Relaxed crystal structures

BaTe2S (P-421m), relaxed in r2SCAN+rVV10:
{"group": "P-42_1m", "cell": {"a": 7.629, "c": 4.548}, "sites": [["Ba", "2a", 0, 0, 0], ["Te", "4e", 0.1943, 0.6943, 0.4834], ["S", "2c", 0, 0.5, 0.1974]]}

SrSe2S (P-421m), relaxed in r2SCAN+rVV10:
{"group": "P-42_1m", "cell": {"a": 7.014, "c": 4.058}, "sites": [["Sr", "2a", 0, 0, 0], ["Se", "4e", 0.1922, 0.6922, 0.479], ["S", "2c", 0, 0.5, 0.1865]]}

SrTe2S (P-421m), relaxed in r2SCAN+rVV10:
{"group": "P-42_1m", "cell": {"a": 7.539, "c": 4.281}, "sites": [["Sr", "2a", 0, 0, 0], ["Te", "4e", 0.1987, 0.6987, 0.4882], ["S", "2c", 0, 0.5, 0.1925]]}

RaSe2S (P-421m), relaxed in r2SCAN+rVV10:
{"group": "P-42_1m", "cell": {"a": 7.261, "c": 4.436}, "sites": [["Ra", "2a", 0, 0, 0], ["Se", "4e", 0.184, 0.684, 0.4798], ["S", "2c", 0, 0.5, 0.208]]}
